Relaxed structures: Cmc21 ZrGeTe4(010) on Pnma CaTiO3(001)

2 cells of ZrGeTe4(010) on 2 of CaTiO3(001), with [100] along [010]; the film is strained by −1.8% and −4.6% in the plane and +3.4% along its normal. The learned potential PET-MAD placed the film on the substrate, for up to three pairs of terminations. DFT then relaxed up to 6 Å on each side of the interface, with the rest of the substrate held and the rest of the film rigid, and the same atoms of each slab alone.

The interface (28 Ca, 12 Ge, 84 O, 48 Te, 28 Ti and 12 Zr atoms), relaxed in r2SCAN+rVV10:
212
Lattice="0 7.62 0 -10.8882 0 0 0 0 57.6" pbc="T T F"
O -9.116 0.066 6.709
O -3.672 0.066 6.709
O -9.116 3.748 6.709
O -3.672 3.748 6.709
O -5.629 5.718 7.183
O -0.185 5.718 7.183
Ca -8.003 5.718 7.408
Ca -2.559 5.718 7.408
Ca -7.963 1.909 7.619
O -5.611 1.907 7.647
Ca -2.519 1.909 7.619
O -0.167 1.907 7.647
Ti -10.605 3.86 7.636
Ti -5.161 3.86 7.636
Ti -10.604 7.574 7.635
Ti -5.16 7.574 7.635
O -7.079 4.017 8.716
O -1.635 4.017 8.716
O -7.079 7.417 8.717
O -1.635 7.417 8.717
O -9.838 4.062 9.264
O -4.394 4.062 9.264
O -9.837 7.368 9.262
O -4.393 7.368 9.262
O -8.315 1.905 9.894
O -2.871 1.905 9.894
Ti -8.095 0.005 10.27
Ti -2.651 0.005 10.27
Ca -10.644 1.906 10.345
Ca -5.2 1.906 10.345
Ti -8.095 3.811 10.271
Ti -2.651 3.811 10.271
Ca -5.654 5.717 10.287
Ca -0.21 5.717 10.287
O -8.051 5.715 10.685
O -2.607 5.715 10.685
O -6.59 0.312 11.419
O -1.146 0.312 11.419
O -6.591 3.498 11.419
O -1.147 3.498 11.419
O -9.309 0.304 11.856
O -3.865 0.304 11.856
O -9.309 3.506 11.856
O -3.865 3.506 11.856
O -10.789 5.715 12.57
O -5.345 5.715 12.57
Ca -7.941 1.905 12.934
Ca -2.497 1.905 12.934
Ti -5.444 0 12.978
Ti 0 0 12.978
Ti -5.444 3.81 12.978
Ti 0 3.81 12.978
Ca -8.391 5.715 13.022
Ca -2.947 5.715 13.022
O -5.543 1.905 13.386
O -0.099 1.905 13.386
O -7.024 4.114 14.1
O -1.579 4.114 14.1
O -7.024 7.316 14.1
O -1.579 7.316 14.1
O -9.746 4.114 14.537
O -4.302 4.114 14.537
O -9.746 7.316 14.537
O -4.302 7.316 14.537
O -8.265 1.905 15.251
O -2.821 1.905 15.251
Ca -5.669 5.715 15.615
Ca -0.225 5.715 15.615
Ti -8.166 0 15.659
Ti -2.722 0 15.659
Ca -10.663 1.905 15.703
Ca -5.219 1.905 15.703
Ti -8.166 3.81 15.659
Ti -2.722 3.81 15.659
O -8.067 5.715 16.067
O -2.623 5.715 16.067
O -6.587 0.304 16.781
O -1.143 0.304 16.781
O -6.587 3.506 16.781
O -1.143 3.506 16.781
O -9.309 0.304 17.218
O -3.865 0.304 17.218
O -9.309 3.506 17.218
O -3.865 3.506 17.218
O -10.789 5.715 17.932
O -5.345 5.715 17.932
Ti -5.444 0 18.34
Ti 0 0 18.34
Ca -7.941 1.905 18.296
Ca -2.497 1.905 18.296
Ti -5.444 3.81 18.34
Ti 0 3.81 18.34
Ca -8.391 5.715 18.384
Ca -2.947 5.715 18.384
O -5.543 1.905 18.748
O -0.099 1.905 18.748
O -7.006 4.111 19.449
O -1.566 4.111 19.431
O -7.006 7.32 19.449
O -1.566 7.32 19.431
O -9.719 4.117 19.916
O -4.29 4.118 19.911
O -9.719 7.313 19.916
O -4.29 7.312 19.911
O -8.241 1.906 20.648
O -2.828 1.905 20.627
Ca -0.241 5.715 20.942
Ca -10.627 1.905 21.03
Ca -5.204 1.905 21.021
Ti -8.198 3.817 21.039
Ti -2.774 3.811 21.033
Ca -5.652 5.715 20.985
Ti -8.198 7.611 21.04
Ti -2.774 7.619 21.033
O -7.973 5.716 21.429
O -2.57 5.715 21.398
O -6.445 0.248 22.049
O -1.024 0.237 21.998
O -6.445 3.563 22.049
O -1.024 3.574 21.997
O -9.2 0.199 22.624
O -3.746 0.204 22.626
O -9.2 3.613 22.624
O -3.746 3.606 22.626
O -10.734 5.716 23.485
Ti -0.222 0.032 23.601
Ti -0.222 3.779 23.601
Ti -5.663 0.052 23.672
Ti -5.663 3.759 23.672
Ca -8.348 5.715 23.707
O -5.226 5.715 23.653
Ca -2.87 5.716 23.685
O -10.747 1.906 23.939
Ca -8.309 1.905 23.949
Ca -2.807 1.905 23.943
O -5.194 1.905 24.13
O -7.148 3.876 24.607
O -1.68 3.894 24.63
O -1.68 7.538 24.63
O -7.148 7.554 24.607
Te -10.211 3.84 26.56
Te -10.211 7.61 26.561
Te -7.818 0.005 27.916
Te -7.819 3.821 27.915
Te -2.09 1.919 28.143
Te -2.093 5.729 28.144
Zr -9.914 1.915 28.752
Zr -9.908 5.724 28.774
Te -5.327 1.923 29.931
Te -5.325 5.732 29.933
Ge -2.45 0.012 29.966
Ge -2.45 3.827 29.966
Ge -7.878 1.909 30.73
Ge -7.873 5.719 30.734
Te -10.797 0.016 30.823
Te -10.797 3.814 30.823
Zr -4.479 0.02 32.011
Zr -4.479 3.828 32.011
Te -7.495 0.003 32.535
Te -7.495 3.813 32.535
Te -2.407 1.926 32.886
Te -2.407 5.736 32.886
Te -4.792 1.931 34.251
Te -4.792 5.741 34.251
Te -10.237 1.938 34.891
Te -10.237 5.748 34.891
Te -7.852 1.913 36.255
Te -7.852 5.723 36.255
Te -2.055 0.012 36.609
Te -2.055 3.822 36.609
Zr -9.935 0.024 37.132
Zr -9.935 3.834 37.132
Te -5.321 0.016 38.322
Te -5.321 3.826 38.322
Ge -2.429 1.912 38.423
Ge -2.429 5.722 38.423
Ge -7.874 3.805 39.126
Ge -7.874 7.615 39.126
Te -10.759 1.924 39.225
Te -10.759 5.734 39.225
Zr -4.487 1.929 40.414
Zr -4.487 5.739 40.414
Te -7.495 1.908 40.938
Te -7.495 5.718 40.938
Te -2.407 0.021 41.288
Te -2.407 3.831 41.288
Te -4.792 0.026 42.653
Te -4.792 3.836 42.653
Te -10.237 0.034 43.293
Te -10.237 3.844 43.293
Te -7.852 0.008 44.658
Te -7.852 3.818 44.658
Te -2.055 1.917 45.011
Te -2.055 5.727 45.011
Zr -9.935 1.929 45.535
Zr -9.935 5.739 45.535
Te -5.338 1.925 46.698
Te -5.338 5.735 46.698
Ge -2.447 0.015 46.805
Ge -2.447 3.825 46.805
Ge -7.885 1.923 47.52
Ge -7.885 5.733 47.52
Te -10.783 0.024 47.61
Te -10.783 3.834 47.61
Zr -4.479 0.017 48.782
Zr -4.479 3.827 48.782
Te -7.532 0.016 49.334
Te -7.532 3.826 49.334
Te -2.394 1.919 49.685
Te -2.394 5.729 49.685
Te -4.828 1.924 50.968
Te -4.828 5.734 50.968

The strained slab of Cmc21 ZrGeTe4(010) alone (12 Ge, 48 Te and 12 Zr atoms), relaxed in r2SCAN+rVV10:
72
Lattice="0 7.62 0 -10.8882 0 0 0 0 38.4" pbc="T T F"
Te -10.285 0.015 6.981
Te -10.285 3.825 6.981
Te -7.868 0.011 8.261
Te -7.868 3.821 8.261
Te -2.102 1.922 8.619
Te -2.102 5.732 8.619
Zr -9.941 1.918 9.185
Zr -9.941 5.728 9.186
Ge -2.458 0.017 10.435
Te -5.348 1.925 10.354
Ge -2.458 3.827 10.435
Te -5.348 5.735 10.354
Ge -7.894 1.911 11.154
Ge -7.895 5.721 11.154
Te -10.802 0.014 11.264
Te -10.802 3.824 11.264
Zr -4.505 0.022 12.437
Zr -4.505 3.832 12.437
Te -7.52 0.005 12.959
Te -7.52 3.815 12.959
Te -2.432 1.928 13.31
Te -2.432 5.738 13.31
Te -4.816 1.933 14.674
Te -4.816 5.743 14.674
Te -10.262 1.94 15.314
Te -10.262 5.75 15.314
Te -7.877 1.915 16.679
Te -7.877 5.725 16.679
Te -2.08 0.014 17.032
Te -2.08 3.824 17.032
Zr -9.96 0.026 17.556
Zr -9.96 3.836 17.556
Te -5.346 0.018 18.746
Te -5.346 3.828 18.746
Ge -2.454 1.914 18.846
Ge -2.454 5.724 18.846
Te -10.784 1.926 19.649
Ge -7.899 3.807 19.55
Te -10.784 5.736 19.649
Ge -7.899 7.617 19.55
Zr -4.512 1.931 20.837
Zr -4.512 5.741 20.837
Te -7.52 1.91 21.361
Te -7.52 5.72 21.361
Te -2.432 0.023 21.712
Te -2.432 3.833 21.712
Te -4.816 0.028 23.077
Te -4.816 3.838 23.077
Te -10.262 0.035 23.717
Te -10.262 3.846 23.717
Te -7.877 0.01 25.082
Te -7.877 3.82 25.082
Te -2.08 1.919 25.435
Te -2.08 5.729 25.435
Zr -9.96 1.931 25.958
Zr -9.96 5.741 25.958
Te -5.363 1.927 27.122
Te -5.363 5.737 27.122
Ge -2.471 0.017 27.229
Ge -2.471 3.827 27.229
Ge -7.91 1.925 27.944
Ge -7.91 5.735 27.944
Te -10.808 0.026 28.033
Te -10.808 3.836 28.033
Zr -4.504 0.019 29.206
Zr -4.504 3.829 29.206
Te -7.557 0.018 29.758
Te -7.557 3.828 29.758
Te -2.419 1.921 30.108
Te -2.419 5.731 30.108
Te -4.853 1.926 31.391
Te -4.853 5.736 31.391
